Relaxed structures: amorphous Si37B32Zn31 oxide

A learned potential made each cell by melting and quenching, and DFT then relaxed it at 0 K.

A cell of the glass, with its volume free (B12O58Si14Zn12), relaxed in r2SCAN+rVV10:
96
Lattice="10.7811 0 0 0 10.7811 0 0 0 10.7811" pbc="T T T"
B 4.53 3.791 0.034
O 3.419 2.947 0.192
O 10.352 6.693 0.332
O 4.682 10.686 0.484
Zn 5.902 1.458 0.571
Si 9.667 5.277 0.64
O 9.794 1.966 0.84
B 5.516 9.503 0.799
O 2.159 0.168 1.222
O 0.109 4.307 1.322
B 0.162 7.452 1.341
O 10.691 8.789 1.35
Zn 8.423 0.663 1.457
O 8.561 5.457 1.823
O 6.295 9.604 1.826
Si 10.253 2.926 2.031
O 3.444 6.254 2.137
Zn 1.899 5.075 2.189
O 6.844 1.533 2.265
O 0.952 6.864 2.288
B 10.395 9.674 2.374
O 5.226 4.741 2.548
O 9.123 10.083 2.548
B 4.682 5.952 2.664
Zn 2.606 7.782 2.838
Si 2.132 10.601 2.832
B 8.362 4.609 2.895
O 0.574 2.299 2.992
O 9.01 3.4 2.95
Zn 7.484 9.123 3.14
O 2.571 3.59 3.248
O 3.163 9.466 3.242
O 0.605 10.181 3.178
B 1.894 2.436 3.308
O 5.257 7.023 3.416
B 6.318 1.166 3.46
O 2.508 1.216 3.647
Zn 4.659 3.58 3.875
O 7.619 4.996 3.945
O 5.172 1.674 3.968
O 7.062 0.218 4.231
O 8.013 7.745 4.188
Si 7.799 6.334 4.838
Si 5.039 7.163 5.014
O 3.503 6.632 5.223
Zn 3.73 1.409 5.36
O 0.803 6.345 5.545
O 5.161 8.647 5.625
O 9.2 6.009 5.665
O 6.307 6.291 5.675
Si 7.338 0.417 5.833
O 4.386 3.463 5.789
B 10.314 6.824 5.812
O 7.818 1.944 6.086
O 10.169 8.118 6.244
O 2.111 2.523 6.263
Si 2.251 6.545 6.322
O 8.468 10.153 6.3
O 3.378 10.536 6.356
O 5.94 0.167 6.618
Si 4.79 9.803 6.702
Si 3.175 3.638 6.834
O 2.552 5.123 7.053
Si 8.921 8.783 7.091
Zn 1.767 9.64 7.149
O 2.245 7.863 7.21
Zn 0.657 2.099 7.349
Si 8.202 2.85 7.382
O 7.729 7.835 7.449
O 9.782 2.945 7.648
O 7.46 4.246 7.598
Zn 7.047 6.134 7.635
O 0.53 0.149 7.804
O 4.775 9.267 8.219
O 3.64 3.137 8.34
O 9.649 9.335 8.453
B 10.183 10.576 8.499
O 7.575 2 8.708
O 4.063 6.885 9.107
O 9.509 0.76 9.239
O 1.204 2.84 9.284
O 6.149 5.775 9.316
O 2.912 0.875 9.537
B 8.135 1.006 9.478
Si 2.74 2.501 9.537
Si 4.262 8.419 9.48
Zn 10.148 2.806 9.747
Zn 7.148 4.135 9.667
B 4.855 5.906 9.66
O 2.915 9.134 10.108
O 9.048 4.428 10.203
O 7.473 0.504 10.519
O 4.218 5.08 10.539
O 5.773 3.245 10.731
O 5.352 8.466 10.701
Si 3.106 10.621 10.744

A cell of the glass, with its volume free (B12O60Si15Zn12), relaxed in r2SCAN+rVV10:
99
Lattice="10.7058 0 0 0 10.7058 0 0 0 10.7058" pbc="T T T"
O 7.999 0.207 0.11
O 10.521 2.406 0.103
O 3.867 5.196 0.327
O 9.642 5.564 0.271
O 4.11 7.869 0.325
O 1.136 8.835 0.288
Zn 3.085 9.543 0.272
Zn 8.217 4.422 1.161
Zn 5.6 8.568 1.274
O 4.666 10.368 1.287
O 3.588 2.08 1.512
B 3.145 5.054 1.515
O 1.924 4.572 1.615
Zn 0.253 5.271 1.657
Zn 8.352 10.114 1.807
O 0.219 0.548 1.873
Zn 10.073 2.199 2.175
O 6.984 5.361 2.199
Si 4.339 0.861 2.327
O 7.054 8.875 2.381
O 10.114 9.175 2.5
O 9.62 3.932 2.557
O 3.889 5.482 2.618
O 8.325 1.12 2.819
B 0.006 10.396 2.896
O 5.654 1.423 3.144
O 10.442 6.447 3.114
O 3.305 0.221 3.429
Si 10.089 7.918 3.601
Si 6.521 5.733 3.661
B 3.982 4.81 3.779
Si 7.081 1.023 3.855
O 6.029 7.275 3.895
Zn 9.411 5.022 4.134
O 8.592 7.93 4.147
Si 7.08 8.578 4.088
O 0.179 0.025 4.199
O 5.283 4.781 4.287
O 2.984 4.195 4.434
O 6.979 10.22 4.454
O 0.428 8.395 4.728
O 7.626 5.294 4.833
Si 3.087 0.298 5.025
O 7.347 2.088 5.126
B 0.492 9.753 5.221
O 2.742 1.797 5.416
O 1.967 9.938 5.561
O 4.432 10.421 5.748
Si 2.942 3.348 5.838
O 7.055 8.259 5.881
O 9.933 6.021 6.002
Zn 5.781 4.302 6.144
O 9.661 3.22 6.187
B 0.425 6.374 6.264
Si 8.27 2.378 6.426
Zn 7.937 6.503 6.419
O 1.514 3.823 6.486
O 10.439 9.808 6.48
O 1.613 6.659 6.553
O 4.195 3.573 6.77
Zn 2.064 8.485 6.813
B 5.033 10.661 6.938
B 6.883 8.897 7.04
Si 0.308 3.023 7.146
O 6.098 5.972 7.096
O 8.694 1.018 7.186
O 0.601 1.437 7.18
O 6.125 9.964 7.338
O 7.375 3.345 7.437
Si 10.178 0.311 7.508
O 4.516 0.886 7.793
O 7.596 8.301 8.096
B 5.546 5.817 8.333
O 8.579 5.494 8.547
O 1.94 8.929 8.581
O 0.014 3.459 8.69
O 4.499 6.568 8.773
Si 7.536 4.231 8.851
B 5.041 1.324 8.979
O 10.065 0.107 9.103
O 10.431 7.382 9.119
O 6.103 4.89 9.197
O 6.279 0.912 9.426
B 7.382 8.358 9.45
Si 1.186 7.961 9.622
O 4.375 2.201 9.744
Si 9.249 6.465 9.726
Zn 8.935 1.664 9.944
B 0.621 3.007 9.888
O 2.08 6.626 9.871
O 1.971 3.079 10.042
O 6.501 9.267 10.027
O 7.97 3.35 10.12
B 6.886 10.624 10.098
Si 3.669 6.536 10.179
O 8.036 7.476 10.236
O 2.399 0.552 10.422
Zn 0.54 0.005 10.656
Si 3.05 2.018 10.654

A cell of the glass, with its volume free (B14O61Si14Zn12), relaxed in r2SCAN+rVV10:
101
Lattice="10.9854 0 0 0 10.9854 0 0 0 10.9854" pbc="T T T"
Si 0.57 3.573 0.1
O 10.098 2.855 0.235
O 5.009 4.306 0.228
Si 6.113 5.432 0.364
O 1.883 2.716 0.474
O 1.859 10.101 0.499
Si 4.897 8.172 0.885
O 6.24 0.666 0.993
B 6.976 1.799 1.035
Si 6.991 10.196 1.038
O 0.393 4.862 1.089
Zn 3.614 3.605 1.177
O 7.49 4.971 1.154
O 5.432 6.686 1.164
Si 1.367 6.149 1.312
O 3.408 8.501 1.444
B 2.73 9.732 1.468
O 5.938 9.156 1.631
Zn 1.926 1.166 1.701
O 2.709 5.452 2.013
Zn 9.688 2.551 2.113
O 8.189 10.358 2.099
O 7.723 2.085 2.199
O 0.658 7.099 2.399
O 10.451 9.165 2.429
O 2.904 10.634 2.482
O 0.283 1.658 2.74
O 3.498 2.372 2.658
Zn 7.912 5.28 2.923
B 0.418 8.331 2.93
Si 9.079 9.577 3.179
O 5.762 2.218 3.39
O 9.338 4.038 3.358
B 7.054 1.849 3.458
B 4.417 1.971 3.556
Si 3.263 5.556 3.585
O 8.423 8.137 3.559
O 4.733 4.987 3.745
O 3.234 7.139 3.972
O 1.11 8.746 4.02
B 0.49 1.843 4.088
B 10.29 4.108 4.327
O 7.32 6.246 4.409
O 9.258 10.549 4.45
Zn 2.611 10.74 4.384
O 7.725 1.413 4.53
O 2.182 4.84 4.592
B 7.813 7.509 4.614
O 4.027 1.175 4.652
O 0.02 2.994 4.709
O 1.119 0.92 4.852
Si 2.261 8.001 4.933
O 10.601 5.297 4.956
B 8.789 0.694 5.101
Zn 5.502 6.02 5.131
O 3.022 9.246 5.563
Si 1.095 5.429 5.654
O 7.64 8.128 5.799
O 1.47 6.988 5.935
B 3.948 1.481 6.042
O 9.376 1.099 6.228
O 4.551 2.662 6.385
O 4.986 7.131 6.522
Zn 0.32 0.625 6.598
O 3.263 0.717 6.869
O 1.084 4.712 7.088
O 9.802 8.636 7.076
O 4.617 4.981 7.331
Si 8.237 8.283 7.281
O 0.771 9.96 7.446
Zn 2.795 9.955 7.372
B 4.627 6.354 7.548
Si 4.338 3.469 7.779
B 10.917 8.946 7.822
O 0.394 2.213 7.856
O 7.469 9.492 8.003
Zn 9.453 1.858 8.114
O 7.986 6.936 8.138
Si 1.272 3.515 8.164
O 2.848 3.262 8.378
O 8.127 3.12 8.746
O 4.268 6.811 8.784
O 5.412 2.977 8.867
O 0.22 8.178 8.93
O 3.114 8.896 8.878
O 6.73 0.766 8.984
O 9.315 0.193 9.056
Si 7.856 10.568 9.148
Si 6.809 2.341 9.276
B 7.967 6.231 9.302
B 4.125 8.081 9.262
O 0.691 4.224 9.563
Zn 10.963 6.386 9.614
O 9.158 5.773 9.845
O 6.766 5.881 9.888
Zn 1.588 8.805 10.146
O 4.941 8.49 10.294
Zn 8.643 4.053 10.626
O 7.583 9.824 10.586
O 7.133 2.564 10.922
O 1.489 6.85 10.857

A cell of the glass, with its volume free (B12O60Si15Zn12), relaxed in r2SCAN+rVV10:
99
Lattice="11.2102 0 0 0 11.2102 0 0 0 11.2102" pbc="T T T"
O 1.612 0.007 0.07
Zn 9.699 6.73 0.106
O 2.814 8.869 0.099
O 1.505 6.65 0.263
B 6.811 5.835 0.364
Si 9.905 1.462 0.478
O 8.137 5.334 0.492
O 9.052 0.107 0.587
O 9.009 2.78 0.801
B 1.328 1.054 0.904
B 8.508 8.524 1.036
Zn 7.083 11.156 1.12
O 6.373 6.819 1.172
O 3.922 11.175 1.181
O 0.111 1.456 1.309
B 3.739 1.302 1.351
O 2.431 1.813 1.385
O 4.724 2.222 1.388
Si 8.326 4.031 1.521
Zn 2.349 3.851 1.557
O 7.367 9.146 1.615
O 9.293 7.737 1.828
O 6.771 3.785 1.91
Si 6.266 8.03 2.235
O 4.772 8.587 2.276
O 6.991 1.253 2.429
Si 5.951 2.48 2.452
O 9.245 4.533 2.733
O 2.747 4.774 3.065
B 4.226 9.605 3.113
O 5.237 10.554 3.45
O 2.952 9.604 3.476
O 6.836 7.552 3.676
Zn 8.812 8.031 3.668
O 9.605 2.074 3.793
O 5.166 2.789 3.811
O 0.331 3.995 3.785
Zn 8.328 0.692 3.911
Si 9.972 3.606 3.904
Si 1.566 5.026 4.105
O 1.04 6.572 4.18
O 8.935 10.035 4.221
Zn 2.279 8.086 4.432
B 5.652 10.918 4.712
Zn 5.6 6.658 4.857
O 6.699 0.525 5.013
O 7.197 3.573 5.047
Si 5.549 3.523 5.224
O 4.117 7.867 5.155
O 9.439 4.258 5.33
O 5.045 5.026 5.383
O 9.506 7.891 5.466
O 2.079 4.616 5.634
Si 9.253 9.524 5.75
B 8.205 3.982 5.836
Zn 11.125 6.964 5.835
O 4.985 10.353 5.77
Si 4.576 8.908 6.292
O 10.709 10.094 6.279
O 1.464 8.011 6.403
O 4.951 2.659 6.45
B 1.432 4.79 6.832
O 8.165 9.866 6.845
Zn 7.081 0.222 6.923
O 5.84 8.112 6.983
O 0.297 5.502 7.059
Zn 3.487 3.4 7.151
O 8.029 4 7.22
O 3.508 9.15 7.481
O 0.175 1.079 7.661
Si 11.129 10.665 7.71
B 8.797 3.072 7.812
Si 2.027 8.58 7.782
O 8.549 1.699 7.93
O 1.968 4.119 7.923
O 5.754 0.228 8.187
O 10.068 3.233 8.315
B 5.643 7.874 8.324
O 1.108 9.805 8.356
Si 10.109 1.465 8.637
O 5.327 6.594 8.695
Zn 0.062 4.627 8.806
O 9.881 10.89 8.8
O 2.139 7.546 9.053
O 5.695 8.849 9.265
Si 5.538 10.5 9.415
O 3.988 10.745 9.918
B 5.084 6.196 9.977
Zn 8.579 10.258 10.075
O 10.428 1.714 10.189
O 10.888 5.586 10.432
O 6.068 5.395 10.54
O 6.706 10.777 10.53
Si 2.624 7.433 10.602
O 3.977 6.53 10.68
O 8.755 8.473 10.904
B 0.921 5.455 11.077
O 1.461 4.241 11.19
Si 3.063 10.443 11.182

A cell of the glass, with its volume free (B12O58Si14Zn12), relaxed in r2SCAN+rVV10:
96
Lattice="10.8423 0 0 0 10.8423 0 0 0 10.8423" pbc="T T T"
Si 2.546 5.174 0.539
O 0.509 2.565 0.803
Zn 5.08 5.994 0.757
O 6.483 1.878 0.861
O 1.039 5.564 0.92
Si 4.404 9.441 0.98
O 5.192 8.068 1.104
O 2.751 9.395 1.126
O 8.583 8.894 1.238
O 0.492 8.864 1.343
B 10.275 2.833 1.595
Zn 7.056 7.957 1.638
O 3.573 4.931 1.72
O 5.13 10.573 1.864
O 9.512 1.797 2.037
O 9.946 4.105 1.96
O 6.569 6.099 1.977
O 9.819 6.738 1.988
Si 9.891 8.371 1.983
B 1.75 8.796 1.963
Si 10.798 5.479 2.12
Si 6.003 1.07 2.199
O 7.362 0.561 2.969
O 5.125 2.071 3.051
O 2.078 8.293 3.122
Si 8.763 1.256 3.355
Zn 3.684 4.273 3.522
O 9.925 8.837 3.542
O 0.692 5.482 3.565
Si 6.43 5.882 3.596
O 7.741 4.965 3.926
O 9.806 0.305 4.134
O 5.107 5.251 4.171
O 2.592 2.978 4.328
O 6.721 7.38 4.258
B 10.342 9.889 4.281
Zn 3.993 1.67 4.441
O 8.397 2.446 4.423
B 10.77 5.602 4.743
Si 8.506 4.016 4.915
Zn 1.477 7.88 4.862
O 10.036 4.467 5.09
O 0.508 9.724 5.198
O 10.729 6.779 5.371
Si 7.021 7.697 5.843
Zn 1.215 0.457 5.881
O 7.656 9.214 5.923
O 3.09 0.699 6.01
Zn 1.898 3.265 6.043
O 5.332 1.898 6.058
Zn 7.172 1.735 6.176
O 2.592 7.268 6.283
O 7.762 3.816 6.378
O 8 6.647 6.507
O 0.362 2.006 6.635
O 1.603 5.049 6.58
O 5.603 7.622 6.678
B 8.406 9.996 6.75
O 8.369 0.479 6.766
B 2.417 6.132 6.906
Si 4.108 1.492 7.04
Zn 9.746 7.001 7.074
O 3.334 2.818 7.581
O 9.415 9.354 7.584
Si 8.423 4.168 7.859
O 9.68 5.111 7.882
Si 10.399 1.992 8.047
B 5.412 8.016 7.959
O 4.594 0.51 8.207
O 8.955 2.669 8.247
Zn 0.656 5.013 8.322
O 2.919 5.891 8.258
O 6.109 9.161 8.377
B 10.301 10.029 8.389
O 0.354 7.026 8.455
O 10.322 0.512 8.675
Zn 3.797 4.161 8.826
B 1.074 8.069 8.826
O 7.293 4.705 8.882
O 4.655 7.413 8.906
O 0.523 2.961 9.026
O 0.545 9.373 8.954
B 3.345 6.981 9.189
O 2.392 8.124 9.189
Si 5.469 10.402 9.151
O 6.415 2.619 9.451
B 6.324 4 9.528
O 6.652 0.343 9.906
O 2.174 1.129 10.116
O 5.238 4.61 10.054
Zn 2.212 10.1 10.088
Si 1.435 2.492 10.334
O 4.357 9.967 10.263
B 6.527 1.627 10.376
O 2.434 3.836 10.383
O 3.264 6.363 10.533

A cell of the glass, with its volume free (B12O58Si14Zn12), relaxed in r2SCAN+rVV10:
96
Lattice="10.6726 0 0 0 10.6726 0 0 0 10.6726" pbc="T T T"
O 0.024 2.728 0.311
O 8.495 0.832 0.413
O 4.187 1.734 0.581
B 2.845 2.002 0.743
O 1.559 5.859 0.673
Zn 10.552 0.849 0.937
Zn 2.244 9.878 1.018
O 6.887 7.009 1.179
O 7.572 9.254 1.188
Zn 9.676 3.869 1.478
Si 7.658 0.15 1.63
O 2.138 1.368 1.726
O 4.219 9.91 1.708
B 7.136 8.156 1.875
O 6.161 0.61 2.036
O 0.538 9.906 2.024
Si 1.171 6.06 2.227
B 4.913 0.165 2.408
O 1.026 7.659 2.458
B 0.148 8.713 2.539
O 10.539 5.172 2.627
O 8.523 0.532 2.957
O 9.624 2.616 2.997
O 2.495 5.561 3.003
O 9.604 8.507 3.124
O 7.02 8.219 3.233
B 8.577 1.847 3.394
O 4.405 0.698 3.631
Zn 2.318 1.417 3.666
O 7.463 4.735 3.903
Si 8.39 8.24 4.118
O 7.551 2.323 4.174
O 1.884 3.248 4.167
Zn 10.603 3.72 4.375
Si 2.601 4.693 4.359
B 7.12 3.55 4.57
O 4.161 4.625 4.731
B 8.386 5.419 4.656
O 8.459 6.779 4.798
Si 4.745 0.419 5.256
O 1.434 0.551 5.267
O 2.551 7.634 5.297
O 8.345 9.35 5.271
O 9.256 4.734 5.449
O 1.639 5.421 5.477
B 1.509 6.81 5.647
O 6.321 0.31 5.675
O 6.359 3.631 5.706
O 3.924 9.803 5.681
O 4.158 1.76 5.926
Zn 2.005 9.423 5.874
O 10.346 2.474 5.989
Zn 4.364 7.815 6.018
Si 5.096 4.632 6.064
O 0.387 7.385 6.107
Si 7.137 9.722 6.293
Si 0.859 1.504 6.48
O 5.553 6.096 6.461
O 6.134 8.546 6.568
Zn 9.587 6.43 6.763
O 2.037 2.339 7.244
Zn 9.111 3.281 7.179
Si 3.644 2.459 7.293
O 4.215 3.968 7.265
O 0.164 0.589 7.63
O 8.003 10.034 7.711
O 8.491 7.688 7.793
O 8.99 4.996 8.025
Zn 5.995 7.244 8.005
O 3.878 7.655 7.975
O 1.766 9.3 8.019
B 8.837 8.908 8.132
O 4.248 1.768 8.61
O 8.065 2.379 8.63
Si 2.632 8.097 8.837
Si 0.556 10.172 8.755
O 1.484 6.923 8.968
O 9.874 9.28 8.955
Zn 7.783 0.506 9.275
O 0.858 4.317 9.392
Si 8.654 5.372 9.538
O 7.212 6.106 9.647
B 7.565 3.031 9.723
O 5.899 0.248 9.863
Si 5.145 1.68 9.944
Si 0.811 5.847 9.933
O 5.964 7.986 9.853
O 1.02 0.068 10.166
O 6.281 2.844 10.15
O 9.884 6.166 10.235
B 1.056 3.268 10.291
O 3.037 8.729 10.279
O 8.35 3.992 10.422
O 2.345 2.874 10.485
B 6.682 7.059 10.494
Zn 4.883 9.378 10.582
